Relaxed structures: P31c Si3N4(10-10) on F-43m CdTe(110)

2 cells of Si3N4(10-10) on 3 of CdTe(110), with [1-210] along [1-1-2]; the film is strained by +3.2% and +0.7% in the plane and −1.3% along its normal. The learned potential PET-MAD placed the film on the substrate, for up to three pairs of terminations. DFT then relaxed up to 6 Å on each side of the interface, with the rest of the substrate held and the rest of the film rigid, and the same atoms of each slab alone.

The strained slab of P31c Si3N4(10-10) alone (96 N and 72 Si atoms), relaxed in r2SCAN+rVV10:
168
Lattice="4.6152 6.5269 0 -9.2304 6.5269 0 0 0 32" pbc="T T F"
Si 3.726 5.36 6.689
Si -0.889 8.624 6.689
N 2.561 6.558 6.848
N -2.054 9.821 6.848
N -0.987 2.714 6.969
N -5.602 5.977 6.969
N 0.678 8.568 7.148
N -3.937 11.831 7.148
N 2.689 4.095 7.154
N -1.926 7.359 7.154
Si -2.186 1.702 7.332
Si -6.801 4.965 7.332
N -0.029 5.23 7.521
N -4.644 8.493 7.521
Si 1.604 5.357 7.759
Si -3.011 8.62 7.759
Si -0.753 3.76 8.226
Si -5.368 7.023 8.226
Si -1.207 6.222 8.261
Si -5.822 9.485 8.262
N -2.062 4.861 8.906
N -6.677 8.124 8.906
Si 0.526 8.591 8.966
Si -4.089 11.854 8.966
N -2.431 1.765 9.126
N -7.046 5.029 9.126
N -0.077 0.327 9.425
N -4.692 3.591 9.425
N 1.933 5.615 9.435
N -0.459 7.275 9.444
N -2.683 8.878 9.435
N -5.074 10.539 9.444
N 0.387 3.253 9.525
N -4.228 6.517 9.525
Si 1.065 1.634 9.812
Si -3.55 4.898 9.812
Si 2.873 6.969 9.953
Si -1.742 10.232 9.953
Si 1.131 4.516 10.487
Si -3.484 7.779 10.488
Si -0.617 6.989 11.118
Si -5.232 10.253 11.118
N 2.319 3.749 11.505
N -3.462 4.534 11.538
N 0.043 5.423 11.488
N -2.296 7.012 11.505
N -8.077 7.797 11.538
N -4.572 8.687 11.488
N 2.991 7.01 11.673
N -1.624 10.273 11.673
N 0.357 8.183 11.979
N -4.258 11.446 11.979
Si 0.007 0.101 12.214
Si -4.608 3.364 12.214
Si 1.735 2.544 12.592
Si -2.88 5.808 12.592
Si 1.735 7.438 12.788
Si -2.88 10.701 12.788
Si 0.005 4.996 13.164
Si -4.61 8.259 13.164
N 0.355 3.287 13.402
N -4.26 6.55 13.402
N -1.622 5.355 13.711
N -6.238 8.618 13.711
N 1.187 6.125 13.8
N -3.428 9.389 13.8
N 0.048 0.554 13.896
N -2.299 2.108 13.924
N -4.567 3.817 13.896
N -6.914 5.372 13.924
Si -0.604 2.122 14.299
Si -5.219 5.385 14.299
Si -3.507 2.903 14.904
Si -8.123 6.166 14.904
Si -1.765 5.376 15.444
Si -6.38 8.639 15.444
Si 1.038 6.511 15.485
Si -3.578 9.775 15.485
N 0.271 8.088 15.691
N -4.344 11.351 15.691
N -0.41 2.388 16.002
N 2.209 3.619 16.018
N -2.723 4.021 16
N -0.098 5.252 15.982
N -5.025 5.652 16.002
N -2.406 6.882 16.018
N -7.338 7.284 16
N -4.714 8.515 15.982
N 2.582 6.458 16.309
N -2.034 9.721 16.309
Si 3.343 4.88 16.516
Si -1.272 8.143 16.516
Si 0.543 3.747 16.559
Si -4.072 7.01 16.559
Si -1.2 1.273 17.098
Si -5.815 4.537 17.098
Si -2.912 3.754 17.703
Si -7.527 7.018 17.703
N 0.008 0.479 18.078
N -2.265 2.184 18.104
N -4.607 3.742 18.078
N -6.88 5.447 18.104
N -1.123 7.76 18.201
N -5.738 11.023 18.201
N 0.685 3.722 18.291
N -3.93 6.985 18.291
N -1.951 4.919 18.6
N -6.566 8.183 18.6
Si 2.315 3.364 18.836
Si -2.301 6.628 18.836
Si 4.043 5.808 19.214
Si -0.573 9.071 19.214
Si -0.573 4.175 19.41
Si -5.188 7.438 19.41
Si -2.302 1.732 19.786
Si -6.918 4.995 19.786
N 2.663 6.55 20.023
N -1.952 9.814 20.023
N 0.685 8.618 20.333
N -3.93 11.882 20.333
N -1.121 2.862 20.422
N -5.736 6.125 20.422
N 2.351 3.784 20.514
N 0.011 5.372 20.494
N -2.265 7.048 20.514
N -4.604 8.635 20.494
Si 1.693 5.354 20.875
Si -2.923 8.618 20.875
Si -1.176 6.138 21.505
Si -5.791 9.401 21.505
Si 0.572 8.584 22.044
Si -4.043 11.847 22.044
Si -1.231 3.245 22.157
Si -5.846 6.508 22.157
N -1.922 4.863 22.445
N -6.537 8.127 22.445
N -2.373 1.938 22.564
N -6.989 5.202 22.564
N 1.857 5.63 22.553
N -0.372 7.232 22.56
N -2.758 8.894 22.553
N -4.987 10.495 22.56
N -0.11 0.121 22.861
N -4.725 3.385 22.861
Si 2.855 6.939 23.012
Si -1.76 10.202 23.012
N 0.253 3.208 23.069
N -4.362 6.471 23.069
Si 1.106 4.566 23.718
Si -3.51 7.829 23.718
Si -3.053 5.367 23.756
Si -7.668 8.63 23.756
Si -0.708 6.964 24.228
Si -5.323 10.227 24.228
N 2.279 3.577 24.468
N -2.337 6.84 24.468
Si -4.478 3.309 24.658
Si -9.093 6.573 24.658
N 0.382 5.696 24.834
N 2.992 6.91 24.835
N -4.234 8.96 24.834
N -1.623 10.173 24.835
N -3.288 4.326 25.015
N -7.903 7.589 25.015
N 0.251 8.165 25.146
N -4.365 11.429 25.146
Si 1.42 6.963 25.276
Si -3.195 10.226 25.276

The interface (30 Cd, 96 N, 72 Si and 30 Te atoms), relaxed in r2SCAN+rVV10:
228
Lattice="4.6152 6.5269 0 -9.2304 6.5269 0 0 0 56" pbc="T T F"
Te -4.618 5.041 6.821
Te -0.002 5.041 6.821
Te -4.618 11.568 6.821
Cd -2.311 3.733 7.628
Cd 2.304 3.733 7.628
Cd -2.311 10.26 7.628
Cd -4.616 6.459 9.241
Cd -0.001 6.459 9.241
Cd -4.616 12.986 9.241
Te -6.926 8.105 9.37
Te -2.31 8.105 9.37
Te 2.305 8.106 9.37
Cd -2.308 3.264 11.632
Cd 2.308 3.264 11.632
Te -4.615 4.895 11.632
Te 0 4.895 11.632
Cd -2.308 9.79 11.632
Te -4.615 11.422 11.632
Cd 0 0 13.939
Te -2.308 1.632 13.939
Cd -4.615 6.527 13.939
Cd 0 6.527 13.939
Te -6.923 8.159 13.939
Te -2.308 8.159 13.939
Cd -2.308 3.264 16.247
Cd 2.308 3.264 16.247
Te -4.615 4.895 16.247
Te 0 4.895 16.247
Cd -2.308 9.79 16.247
Te -4.615 11.422 16.247
Cd 0 0 18.555
Te -2.308 1.632 18.555
Cd -4.615 6.527 18.555
Cd 0 6.527 18.555
Te -6.923 8.159 18.555
Te -2.308 8.159 18.555
Cd -2.308 3.264 20.862
Cd 2.308 3.263 20.862
Te -4.615 4.895 20.862
Te 0 4.895 20.862
Cd -2.308 9.79 20.862
Te -4.615 11.422 20.862
Cd 0 0 23.17
Te -2.308 1.632 23.17
Cd -4.615 6.527 23.17
Cd 0 6.527 23.17
Te -6.923 8.159 23.17
Te -2.308 8.159 23.17
Cd 2.406 3.539 25.18
Te -0.097 4.731 25.274
Cd -2.655 3.467 25.411
Cd -2.49 9.773 25.476
Te -4.837 5.112 25.561
Te -4.581 11.543 25.655
Te -1.788 1.379 26.97
Cd 0.34 6.555 27.242
Cd -3.867 6.573 27.673
Te -1.761 8.327 27.715
Te -7.659 8.294 28.607
Cd -5.357 11.355 28.789
N -6.6 4.889 28.923
N -2 1.573 29.033
N -1.485 4.417 29.151
N 0.566 6.331 29.377
N -4.158 9.697 29.466
Si 2.209 6.502 29.682
N -4.723 6.844 29.695
Si -2.534 10.05 29.657
Si -1.964 3.031 29.824
Si -6.395 6.276 29.76
Si -0.52 5.356 30.195
Si -4.862 8.534 30.426
Si 1.33 2.88 30.93
Si -3.499 6.335 31.042
N -1.721 6.176 31.235
N 0.678 4.448 31.275
N -6.203 9.283 31.312
N -1.948 9.812 31.302
N 2.643 6.504 31.376
N -2.101 2.807 31.512
N -6.697 6.131 31.494
N -3.868 7.866 31.665
N 0.49 1.625 31.825
N -4.126 4.884 31.76
Si -5.847 4.693 32.027
Si -1.226 1.379 32.074
Si 1.623 5.467 32.37
Si -2.858 8.897 32.508
Si -2.937 3.892 32.608
Si -7.534 7.151 32.621
Si -1.236 6.371 32.923
Si -5.795 9.581 33
N 0.494 6.545 33.197
N -4.087 9.896 33.278
N 2.524 4.48 33.514
N -1.925 4.898 33.602
N -1.973 7.834 33.559
N -6.497 8.116 33.639
N -1.626 1.216 33.741
N -3.847 2.93 33.748
N -6.233 4.466 33.707
N -8.456 6.221 33.773
Si 1.284 7.835 34.115
Si -3.31 11.159 34.151
Si -0.391 0.554 34.743
Si -4.999 3.802 34.733
Si 2.473 4.614 35.272
Si -2.278 4.857 35.313
Si -2.143 7.878 35.272
Si -6.894 8.12 35.313
N 0.595 1.79 35.519
N -4.021 5.053 35.519
N 0.839 4.716 35.846
N 3.431 5.968 35.829
N -1.47 6.347 35.81
N 1.126 7.595 35.83
N -3.776 7.979 35.846
N -1.184 9.232 35.829
N -6.085 9.611 35.81
N -3.489 10.859 35.83
N -1.713 3.419 36.138
N -6.329 6.682 36.138
Si 0.028 3.227 36.344
Si -4.587 6.49 36.344
Si 0.163 6.244 36.387
Si -4.452 9.508 36.387
Si -2.701 2.185 36.926
Si -7.316 5.449 36.926
Si 3.619 6.236 37.532
Si -0.996 9.499 37.532
N -1.55 1.311 37.906
N -3.915 2.885 37.932
N -6.165 4.574 37.906
N -8.53 6.149 37.932
N 0.439 3.214 38.029
N -4.176 6.477 38.029
N 0.234 6.119 38.119
N -4.381 9.382 38.119
N 2.842 4.941 38.428
N -1.774 8.205 38.428
Si 1.114 4.702 38.664
Si -3.501 7.965 38.664
Si -0.614 2.258 39.042
Si -5.229 5.521 39.042
Si -0.612 7.154 39.238
Si -5.228 10.417 39.238
Si -3.501 3.072 39.614
Si -8.117 6.335 39.614
N -1.774 3.311 39.852
N -6.389 6.574 39.852
N 0.232 1.223 40.161
N -4.383 4.486 40.161
N 0.443 8.108 40.25
N -4.172 11.371 40.25
N 0.701 4.512 40.346
N -3.915 7.775 40.346
N -1.547 6.206 40.374
N -6.162 9.47 40.374
Si -0.995 4.604 40.749
Si -5.61 7.867 40.749
Si 1.916 3.817 41.354
Si -2.699 7.081 41.354
Si 0.165 1.351 41.894
Si -4.45 4.614 41.894
Si 0.029 8.12 41.935
Si -4.586 11.384 41.935
N 2.902 5.053 42.141
N -1.713 8.317 42.141
N -3.777 3.084 42.431
N -8.393 6.347 42.431
N -1.469 1.452 42.468
N 1.124 2.705 42.45
N -1.181 4.332 42.452
N -6.084 4.716 42.468
N -3.491 5.968 42.45
N -5.797 7.595 42.452
N 0.594 6.682 42.759
N -4.021 9.946 42.759
Si -2.144 2.981 43.008
Si -6.76 6.244 43.008
Si 2.336 6.49 42.965
Si -2.279 9.754 42.965
Si -0.394 5.449 43.547
Si -5.009 8.712 43.547
Si 1.315 2.969 44.14
Si -3.301 6.232 44.14
N 0.769 4.571 44.519
N -3.846 7.834 44.519
N -1.607 6.12 44.56
N -6.222 9.383 44.56
N -2.086 2.878 44.75
N -6.701 6.141 44.75
N 2.729 6.503 44.654
N -1.886 9.766 44.654
N 0.531 1.684 45.026
N -4.084 4.947 45.026
Si -1.172 1.463 45.272
Si -5.788 4.727 45.272
Si 1.722 5.481 45.653
Si -2.893 8.744 45.653
Si -2.96 3.909 45.892
Si -7.576 7.172 45.892
Si -1.236 6.292 46.246
Si -5.851 9.556 46.246
N 0.515 6.518 46.482
N -4.101 9.782 46.482
N 2.531 4.453 46.759
N -2.084 7.717 46.759
N -1.633 1.317 46.932
N -3.991 2.902 46.913
N -6.249 4.581 46.932
N -1.947 4.866 46.93
N -8.607 6.166 46.913
N -6.563 8.13 46.93
Si 1.306 7.924 46.959
Si -3.309 11.188 46.959
Si -0.517 0.556 48.12
Si -5.132 3.82 48.12
Si 2.779 4.641 48.51
Si -2.64 5.317 48.486
Si -1.836 7.905 48.51
Si -7.255 8.58 48.486
N 0.464 1.667 48.825
N -4.151 4.93 48.825
N 3.161 6.097 49.051
N -1.454 9.361 49.051
N -1.682 6.443 49.193
N -6.298 9.707 49.193

The strained slab of P31c Si3N4(10-10) alone (96 N and 72 Si atoms), relaxed in r2SCAN+rVV10:
168
Lattice="4.6152 6.5269 0 -9.2304 6.5269 0 0 0 33.6" pbc="T T F"
N -6.416 4.679 6.694
N -1.712 1.539 6.806
N -1.403 4.436 6.902
N 0.422 6.595 7.201
N -4.168 9.637 7.178
N -4.689 6.882 7.421
Si -1.822 3.006 7.481
Si 1.935 6.97 7.537
Si -6.053 5.962 7.569
Si -2.698 10.134 7.561
Si -0.582 5.485 7.876
Si -4.843 8.505 8.147
Si -3.518 6.356 8.776
Si 1.29 3.013 9.026
N -1.772 6.219 8.99
N -6.265 9.253 8.999
N 0.636 4.528 9.066
N 2.648 6.498 9.068
N -1.981 9.78 9.111
N -2.081 2.838 9.235
N -6.685 6.059 9.208
N 0.498 1.601 9.501
N -4.138 4.882 9.498
N -3.956 7.843 9.484
Si -1.256 1.398 9.755
Si -5.829 4.634 9.825
Si 1.633 5.533 10.104
Si -2.915 3.901 10.319
Si -7.5 7.117 10.318
Si -2.9 8.857 10.275
Si -1.243 6.381 10.651
Si -5.781 9.578 10.714
N 0.495 6.579 10.938
N -4.097 9.903 11.027
N 2.521 4.479 11.229
N -1.918 4.909 11.339
N -1.974 7.836 11.308
N -1.617 1.211 11.447
N -6.504 8.118 11.355
N -3.836 2.95 11.483
N -6.228 4.489 11.487
N -8.448 6.227 11.483
Si 1.292 7.858 11.848
Si -3.308 11.167 11.89
Si -0.386 0.561 12.46
Si -4.983 3.806 12.48
Si 2.481 4.619 13.005
Si -2.27 4.861 13.046
Si -2.135 7.882 13.005
Si -6.886 8.124 13.046
N 0.603 1.794 13.252
N -4.013 5.058 13.252
N -1.462 6.352 13.542
N -6.077 9.615 13.542
N 0.847 4.72 13.579
N 3.44 5.973 13.561
N 1.134 7.6 13.563
N -3.768 7.984 13.579
N -1.176 9.236 13.561
N -3.481 10.863 13.563
N -1.705 3.423 13.87
N -6.321 6.687 13.87
Si 0.036 3.231 14.076
Si 0.171 6.249 14.119
Si -4.579 6.495 14.076
Si -4.444 9.512 14.119
Si -2.693 2.19 14.658
Si -7.308 5.453 14.658
Si 3.627 6.24 15.264
Si -0.988 9.504 15.264
N -1.542 1.315 15.639
N -6.157 4.579 15.639
N -3.907 2.89 15.665
N -8.522 6.153 15.665
N 0.447 3.218 15.761
N -4.168 6.482 15.761
N 0.242 6.123 15.852
N -4.373 9.387 15.852
N 2.85 4.946 16.161
N -1.766 8.209 16.161
Si 1.122 4.706 16.396
Si -3.493 7.97 16.396
Si -0.606 2.262 16.774
Si -5.221 5.526 16.774
Si -0.604 7.158 16.97
Si -5.22 10.422 16.97
Si -3.493 3.076 17.347
Si -8.108 6.34 17.347
N -1.766 3.315 17.584
N -6.381 6.579 17.584
N 0.24 1.227 17.893
N -4.375 4.491 17.893
N 0.451 8.112 17.982
N -4.164 11.376 17.982
N 0.709 4.516 18.078
N -1.539 6.211 18.107
N -3.906 7.779 18.078
N -6.154 9.474 18.107
Si -0.987 4.608 18.482
Si -5.602 7.872 18.482
Si 1.924 3.822 19.086
Si -2.691 7.085 19.086
Si 0.173 1.355 19.626
Si -4.442 4.619 19.626
Si 0.037 8.125 19.667
Si -4.578 11.388 19.667
N 2.91 5.058 19.873
N -1.705 8.321 19.873
N -1.461 1.457 20.2
N 1.132 2.71 20.183
N -3.769 3.088 20.164
N -1.173 4.336 20.184
N -6.076 4.72 20.2
N -3.483 5.973 20.183
N -8.384 6.352 20.164
N -5.788 7.6 20.184
N 0.602 6.687 20.492
N -4.013 9.95 20.492
Si -2.136 2.985 20.741
Si -6.752 6.249 20.741
Si 2.344 6.495 20.698
Si -2.271 9.758 20.698
Si -0.386 5.453 21.28
Si -5.001 8.717 21.28
Si 1.323 2.973 21.873
Si -3.293 6.236 21.873
N 0.777 4.575 22.252
N -1.599 6.124 22.292
N -3.838 7.839 22.252
N -6.214 9.387 22.292
N 2.737 6.508 22.386
N -1.878 9.771 22.386
N -2.077 2.883 22.482
N -6.693 6.146 22.482
N 0.539 1.688 22.758
N -4.076 4.952 22.758
Si -1.164 1.468 23.004
Si -5.78 4.731 23.004
Si 1.73 5.485 23.386
Si -2.885 8.749 23.386
Si -2.952 3.913 23.624
Si -7.567 7.177 23.624
Si -1.228 6.297 23.978
Si -5.843 9.56 23.978
N 0.523 6.523 24.214
N -4.092 9.786 24.214
N 2.54 4.458 24.491
N -2.076 7.721 24.491
N -3.983 2.907 24.646
N -8.598 6.17 24.646
N -1.625 1.322 24.665
N -6.241 4.585 24.665
N -1.939 4.871 24.663
Si 1.314 7.929 24.691
N -6.554 8.134 24.663
Si -3.301 11.192 24.691
Si -0.509 0.561 25.852
Si -5.124 3.824 25.852
Si 2.787 4.646 26.242
Si -2.632 5.321 26.218
Si -1.828 7.909 26.242
Si -7.247 8.585 26.218
N 0.472 1.671 26.557
N -4.143 4.935 26.557
N 3.17 6.102 26.784
N -1.446 9.365 26.784
N -1.674 6.448 26.925
N -6.29 9.711 26.925
